Relaxed structures from a DFT study of an O vacancy near the interface of amorphous Al2O3 on amorphous InGa3Zn2O8

They can include metastable forms and reference structures, such as a clean host or a free molecule. Learned potentials proposed many of the starting structures, and made any amorphous part.

A periodic cell (Al104Ga60In20O315Zn40, charge +1, net moment 1 μB), relaxed in HSE06:
539
Lattice="11 11 0 -11 11 0 0 0 25.3497" pbc="T T T"
Ga -2.621 3.974 0.219
O -3.134 9.366 0.218
O 7.872 9.366 0.216
Ga -2.627 14.922 0.229
O 0.275 9.902 0.261
O 0.276 20.888 0.284
In 2.53 14.895 0.389
In 2.499 3.899 0.462
O 5.569 7.205 0.608
O -5.391 7.181 0.711
Zn -3.455 11.311 0.707
Zn 7.57 11.318 0.722
Zn -7.407 11.678 0.682
Zn 3.571 11.688 0.675
Ga -1.419 9.087 0.92
Ga 5.539 16.229 0.95
Ga -1.415 20.075 0.93
Ga 3.444 7.347 0.984
Ga -5.472 16.245 0.953
Ga 3.444 18.323 0.992
O 3.677 5.476 1.124
O -2.057 16.482 1.141
O 3.684 16.454 1.118
O -2.037 5.504 1.157
In -0.01 6.2 1.245
O 1.52 7.727 1.162
O -5.215 14.192 1.209
O 5.778 14.172 1.188
In -0.023 17.177 1.24
O 1.514 18.703 1.186
O -2.049 2.867 1.585
O -2.007 13.845 1.598
O 0.324 0.992 1.741
Zn -0.102 2.874 1.666
O 3.282 10.111 1.729
O 0.343 11.984 1.726
O -8.03 13.292 1.688
O 2.958 13.307 1.669
Zn -0.057 13.874 1.652
O -7.721 10.118 1.752
Zn -9.561 9.679 1.896
Zn 1.429 9.719 1.881
O -2.025 10.546 2.135
O 8.978 10.536 2.142
O -4.726 11.353 2.186
O 6.283 11.35 2.191
O 0.766 4.466 2.323
O -1.123 7.81 2.322
O 0.741 15.478 2.341
O -1.13 18.789 2.324
Ga -4.959 13.095 2.62
Ga 6.037 13.094 2.612
O 3.94 7.822 2.75
O -5.014 5.506 2.783
Zn -2.688 6.429 2.776
O -7.069 7.809 2.756
O -5.021 16.548 2.773
Zn -2.708 17.406 2.764
O -3.759 8.007 3.089
O 7.237 8.008 3.064
Ga -0.719 11.391 3.13
Ga 10.284 11.375 3.146
Zn -2.345 3.682 3.271
Ga -5.387 7.284 3.32
Zn -2.3 14.657 3.283
Ga 5.611 7.312 3.362
Ga 3.844 9.877 3.446
Ga -7.153 9.878 3.463
In -3.72 10.011 3.469
In 7.281 10.009 3.474
Ga -8.174 13.015 3.471
Ga 2.823 13.025 3.455
O 0.37 9.849 3.586
O 0.371 20.833 3.594
O 0.937 6.73 3.855
O -3.718 13.443 3.934
O 7.274 13.445 3.933
O -6.349 13.547 3.86
O 4.648 13.543 3.855
Zn -6.223 15.583 3.895
Zn 4.769 15.58 3.911
O 0.943 17.728 3.888
Ga -0.291 8.093 3.959
Ga -0.298 19.075 3.961
Ga 1.265 4.82 4.069
O -8.135 11.355 4.149
O 2.862 11.356 4.12
Ga 1.257 15.82 4.079
O -1.001 1.838 4.279
O -2.316 5.244 4.303
Zn 2.788 7.141 4.28
O -1 12.841 4.279
O -2.318 16.235 4.297
Zn 2.797 18.136 4.295
O 5.411 9.735 4.38
O -5.583 9.755 4.39
O 1.76 2.961 4.58
O 3.1 5.221 4.644
O 1.757 13.958 4.576
O 3.098 16.212 4.666
O -2.383 10.674 4.944
O 8.623 10.674 4.943
O -8.044 8.914 5.014
O 2.945 8.917 5.006
O -5.857 7.214 5.146
Zn -9.404 10.331 5.124
Zn 1.595 10.347 5.116
O 5.136 7.221 5.168
Ga -2.701 12.516 5.211
Ga 8.298 12.519 5.206
O -0.973 8.029 5.631
Ga -5.527 13.46 5.566
Ga 5.471 13.455 5.563
O -5.099 15.265 5.607
O 5.898 15.259 5.621
O -0.985 19.017 5.629
O 0.516 4.708 5.806
O 0.518 15.7 5.821
Zn -0.312 2.919 5.863
Zn -0.306 13.91 5.875
Ga -6.389 8.842 5.964
Ga 4.591 8.85 5.971
O -4.365 12.161 6.115
O 6.634 12.152 6.106
In -3.204 4.985 6.205
In -3.196 15.977 6.205
Zn 4.796 5.847 6.414
Zn 4.797 16.863 6.419
O -2.259 2.859 6.49
In 2.424 3.86 6.52
O -2.254 13.856 6.493
In 2.431 14.866 6.523
Zn -0.261 6.341 6.584
Zn -0.258 17.339 6.594
In -1.893 9.578 6.702
In 9.108 9.572 6.701
O 0.575 10.306 6.698
O -6.958 13.449 6.739
O 4.039 13.447 6.738
O 0.581 21.296 6.707
O -6.469 10.437 6.983
O 4.526 10.443 6.983
O -3.911 9.178 7.234
O 7.087 9.178 7.228
O 0.945 2.483 7.446
Ga -4.702 10.819 7.373
Ga 6.296 10.818 7.377
O -1.822 5.728 7.462
O 1.306 7.082 7.481
O 0.955 13.477 7.454
O -1.82 16.718 7.469
O 1.321 18.067 7.486
O 3.602 5.093 7.723
O -4.697 6.013 7.658
O 3.618 16.091 7.736
O -4.7 17.005 7.652
O -6.783 8.043 7.77
O 4.21 8.053 7.78
Ga 0.844 8.772 7.793
Zn -9.519 11.61 7.78
Zn 1.495 11.604 7.781
Ga 0.855 19.758 7.795
O -2.139 11.266 8.075
O 8.861 11.264 8.082
Ga -6.564 12.918 8.447
Ga 4.439 12.932 8.45
O -0.898 8.884 8.497
In -2.962 13.21 8.479
In 8.035 13.22 8.473
O -0.896 19.841 8.459
Zn 2.867 6.708 8.682
Ga -7.145 9.78 8.655
Ga 3.857 9.791 8.666
O -4.883 12.161 8.698
O 6.121 12.172 8.691
Zn 2.873 17.703 8.701
In -4.831 7.827 8.78
In 6.17 7.823 8.771
O -8.961 9.518 8.929
O 2.032 9.546 8.911
O -7.86 11.737 8.886
O 3.152 11.746 8.895
Ga -5.549 15.829 8.944
Ga 5.447 15.838 8.951
O -3.88 3.993 9.068
O -3.881 14.982 9.062
Ga 0.363 2.754 9.219
Zn -2.227 5.136 9.232
Ga 0.368 13.748 9.225
Zn -2.226 16.123 9.241
O -1.361 3.22 9.52
O -1.358 14.211 9.523
O -5.539 9.695 9.631
O 5.478 9.706 9.62
O -6.517 14.302 9.644
O 0.261 0.885 9.695
O 0.256 11.88 9.706
O 4.489 14.306 9.657
O 1.606 3.966 9.833
Ga -1.397 10.925 9.774
Ga 9.597 10.956 9.784
O 1.613 14.962 9.841
O 4.851 6.296 9.949
Ga -1.512 7.924 9.938
Ga -1.516 18.91 9.906
O -6.143 6.303 9.968
O -3.229 7.325 9.98
O -3.228 18.301 9.962
O -0.946 6.245 10.363
Zn -9.071 11.058 10.377
Zn 1.931 11.076 10.378
O -0.936 17.242 10.36
O 2.09 6.944 10.609
Zn -4.715 11.235 10.566
Zn 6.294 11.249 10.562
O -2.78 11.989 10.559
O 8.216 12.015 10.565
O 2.116 17.919 10.649
Ga 3.076 3.356 10.819
Ga 3.085 14.362 10.836
O -1.205 9.481 11.01
O -1.198 20.483 10.963
In 0.741 5.435 11.163
In 0.735 16.418 11.171
O 2.98 9.818 11.343
O -8.047 9.811 11.378
O -8.559 12.773 11.54
O 2.455 12.773 11.548
In -1.873 2.61 11.657
Ga 4.449 6.357 11.749
In -1.854 13.563 11.659
Zn -3.167 6.32 11.752
Zn -3.152 17.306 11.757
Ga 4.434 17.377 11.769
Ga 2.192 8.297 11.885
Ga 2.189 19.28 11.927
O -0.043 3.584 11.979
O 3.554 4.671 12.031
O -0.012 14.521 11.984
O -5.681 12.012 12.072
O 5.344 12.023 12.08
O -2.757 15.441 12.134
O 3.566 15.674 12.052
O -2.813 4.458 12.161
O -4.927 6.92 12.42
O 6.078 6.906 12.403
Zn 3.704 11.156 12.534
Zn -7.32 11.147 12.562
O -0.689 1.135 12.819
Ga 1.095 1.568 12.837
Ga 1.105 12.557 12.845
Ga -1.145 20.097 12.807
O 3.496 7.467 12.943
Ga -1.14 9.104 12.867
O -0.678 12.097 12.862
O -2.518 18.873 12.924
O -2.496 7.846 12.981
O 0.644 8.337 13.007
O 3.496 18.47 12.995
O 0.614 19.306 13.009
O 0.656 5.661 13.291
O 0.6 16.631 13.287
Ga -4.805 12.862 13.406
Ga 6.737 8.251 13.539
O 2.012 11.082 13.537
Ga 6.206 12.829 13.451
Ga -4.257 8.248 13.554
O -9.032 11.092 13.551
O -2.962 13.102 13.606
O 8.048 13.116 13.632
O -4.992 14.676 13.649
Al 0.063 4.078 13.691
O 6 14.641 13.721
Al 0.057 15.035 13.697
Al -3.18 4.09 13.85
O -4.417 10.041 13.8
O 6.566 10.043 13.805
Zn -6.878 15.118 13.757
Al -3.145 15.074 13.818
Zn 4.138 15.149 13.783
O 1.3 2.886 14.071
O 1.302 13.86 14.096
Al 0.74 7.069 14.29
Al 0.663 18.031 14.295
O 9.718 10.05 14.37
O -1.267 10.031 14.456
O -1.443 4.064 14.602
Ga -1.533 11.955 14.605
Ga 9.456 11.972 14.564
O -1.438 14.98 14.616
O -3.441 16.61 14.72
O -3.495 5.608 14.811
Al -7.272 7.503 14.835
Al 3.791 7.489 14.751
O 4.227 5.696 14.988
O 4.218 16.72 15.037
O -5.21 7.627 15.107
O 5.757 7.61 15.059
O -7.643 9.304 15.102
O 3.41 9.274 15.1
O -5.475 12.365 15.111
Al -9.001 10.482 15.179
Al 2.059 10.471 15.16
O 5.558 12.337 15.163
O 2.143 6.807 15.276
O -0.635 7.288 15.336
Al -4.5 10.86 15.327
O 2.078 17.78 15.264
O -0.725 18.284 15.32
Al 6.522 10.806 15.362
O 3.321 3.428 15.5
O 3.332 14.433 15.51
Al -5.073 16.764 15.532
Al -5.11 5.812 15.647
Al -2.203 6.504 15.728
Al 1.474 2.53 15.844
Al -2.321 17.534 15.835
Al -1.068 20.01 15.84
O -0.438 1.93 15.874
Al 2.601 5.132 15.878
O -2.914 11.416 15.919
O 8.12 11.371 15.915
O -0.422 12.903 15.934
Al 1.496 13.518 15.865
Al 2.584 16.133 15.894
Al -1.003 8.998 15.951
O 0.734 9.649 16.041
O 0.896 4.297 16.13
O -2.691 8.226 16.097
O 8.268 8.293 16.126
O -8.698 11.973 16.056
O 2.338 11.957 16.055
O 0.904 15.286 16.145
O 0.644 20.675 16.067
Al -6.169 13.706 16.162
Al 4.842 13.707 16.172
Al -1.121 3.593 16.391
Al -1.116 14.579 16.408
O -5.122 15.117 16.433
O -5.235 9.823 16.524
O 5.858 15.145 16.5
O 5.805 9.768 16.57
Al -4.368 8.235 16.737
Al 4.134 9.338 16.725
Al -6.904 9.377 16.73
Al 6.605 8.13 16.842
O -2.831 2.901 16.934
O -1.947 5.206 16.938
O -6.9 7.666 17.005
O -2.825 13.931 16.989
O -1.904 16.21 16.988
O -4.156 17.324 17.008
O 4.218 7.656 17.118
O -4.257 6.396 17.189
Al -3.613 4.446 17.36
Al -3.638 15.512 17.379
Al 8.08 12.244 17.455
Al -2.932 12.26 17.483
O 2.721 5.313 17.623
O -8.069 10.214 17.633
O 2.992 10.191 17.644
O 2.726 16.329 17.634
O -6.606 12.962 17.661
O 4.396 12.968 17.671
O 1.628 2.54 17.817
Al 1.231 9.622 17.769
O 1.659 13.53 17.814
Al 1.175 20.627 17.797
Al -8.233 12.04 17.92
Al 2.789 12.023 17.916
Al 2.973 6.976 18.143
O -0.707 9.123 18.1
O -0.604 3.483 18.215
Al 1.241 4.361 18.203
O 1.518 7.962 18.239
O -0.555 14.485 18.223
Al 1.273 15.36 18.219
Al 2.966 17.998 18.168
O -0.705 20.099 18.239
O -4.362 11.655 18.33
O 6.637 11.673 18.307
O 1.511 18.977 18.263
O -4.064 8.566 18.463
O 6.958 8.582 18.532
O -1.53 11.833 18.482
O 9.464 11.854 18.481
Al 0.044 12.809 18.538
Al 0.029 1.832 18.567
O 0.205 5.759 18.564
O -10.037 11.207 18.625
O 1.005 11.195 18.596
O 0.229 16.79 18.581
Al -3.654 6.864 18.931
Al -0.153 7.452 18.944
Al -1.364 16.081 18.912
Al -1.442 5.083 18.954
Al -0.128 18.477 19.009
O -3.399 4.804 19.084
O -1.911 6.89 19.094
Al -5.762 12.584 19.2
Al 5.229 12.594 19.208
Al -1.44 10.262 19.334
O -1.952 17.827 19.269
Al -4.522 10.096 19.376
Al 6.49 10.163 19.354
Al 9.598 10.314 19.363
O -6.172 9.388 19.664
O 3.524 11.916 19.667
O -7.498 11.952 19.666
Al -3.537 18.368 19.712
O 3.551 6.777 19.792
O 4.902 9.349 19.772
O 3.571 17.826 19.796
O 1.91 4.266 20.041
O 6.056 6.277 19.971
O 1.944 15.279 20.036
O -4.929 6.475 20.107
O 6.057 13.945 20.122
O -4.912 13.985 20.119
O -2.939 10.102 20.219
O 8.078 10.146 20.212
O 0.544 1.893 20.287
O 0.575 12.885 20.258
Al 1.08 11.143 20.476
Al -9.926 11.154 20.506
Al 6.242 15.733 20.518
Al 4.951 7.73 20.569
O 2.208 9.73 20.599
O -8.805 9.751 20.611
O -5.176 11.524 20.616
O 5.855 11.498 20.611
O -1.177 15.675 20.644
O -1.131 4.718 20.679
O 0.287 7.505 20.664
Al -5.993 7.86 20.651
Al -7.139 10.489 20.675
Al 3.865 10.464 20.687
Al -4.987 15.678 20.714
O 0.291 18.495 20.719
Al 2.943 5.484 20.804
O -0.463 10.316 20.769
Al 3.031 16.495 20.797
O -0.477 21.346 20.824
Al 1.369 3.058 21.236
Al 1.398 14.057 21.208
O 6.804 8.207 21.255
O 4.343 4.58 21.434
O 4.458 15.599 21.375
Al 0.117 5.848 21.528
Al 1.812 8.159 21.534
Al -4.338 12.847 21.492
Al 6.677 12.868 21.454
Al 0.148 16.804 21.528
O -4.662 8.625 21.627
Al 1.837 19.145 21.556
O 1.883 6.285 21.94
O -7.312 8.218 21.899
O 3.76 8.205 21.867
Al -3.295 9.597 21.883
Al 7.787 9.557 21.861
O 1.906 17.238 21.93
O -3.733 4.876 22.038
O 8.342 13.342 21.986
O -2.669 13.362 21.982
O -3.753 15.884 22.036
Al -2.053 15.207 22.132
Al -2.037 4.244 22.155
O 2.763 13.462 22.237
O -9.896 11.39 22.301
O 1.106 11.385 22.27
O -8.27 13.447 22.27
O 0.503 4.019 22.399
O 0.481 14.992 22.366
O 4.011 10.948 22.47
O -6.987 10.955 22.477
Al -0.285 10.181 22.587
Al 4.223 14.385 22.644
Al -0.257 21.175 22.625
O -1.814 9.073 22.718
Al -6.846 14.37 22.721
O -1.146 17.019 22.737
O -1.774 20.04 22.73
O -1.149 6.059 22.753
O 7.205 11.024 22.823
O -3.81 11.123 22.847
O 5.702 13.418 22.835
O -5.308 13.511 22.836
O 0.91 8.829 23.031
Al 2.568 11.838 23.032
Al -8.431 11.817 23.059
O 0.923 19.82 23.056
O 5.117 6.382 23.31
Al -4.347 5.775 23.445
O -5.916 6.395 23.424
Al -1.68 7.491 23.548
Al -6.702 7.915 23.494
Al 4.298 7.876 23.483
Al -5.533 10.803 23.519
Al 5.473 10.842 23.505
Al 8.522 12.325 23.451
Al -2.476 12.371 23.467
Al -4.319 16.768 23.473
Al -1.642 18.456 23.549
O -1.674 3.803 23.945
O -0.973 11.487 23.861
O 10.028 11.465 23.882
O -1.685 14.777 23.935
O -3.345 7.118 24.039
O 5.551 9.116 23.955
O -3.318 18.112 24.035
Al 0.094 3.973 24.074
Al 0.083 14.967 24.051
O -5.542 9.152 24.157
O 4.115 14.468 24.404
O -6.916 14.478 24.462
O 2.979 8.037 24.622
O 2.97 19.018 24.648
O -8.848 11.552 24.711
O 2.152 11.563 24.683
O -4.298 4.591 24.833
Al 1.129 8.398 24.774
O 7.571 12.87 24.84
Al -5.241 13.599 24.781
Al 5.767 13.573 24.767
O -4.309 15.594 24.844
Al 1.141 19.382 24.794
O 5.163 11.842 24.906
O -5.834 11.874 24.887
O -3.423 12.919 24.868
O 0.97 5.159 25.016
O -0.655 7.712 24.982
Al 6.674 8.211 25.026
O 0.966 16.145 25
O -0.643 18.689 24.99
O 0.553 2.596 25.075
Al -4.349 8.195 25.066
O 0.558 13.594 25.051
Al 0.441 0.752 25.235
Al 0.439 11.756 25.207
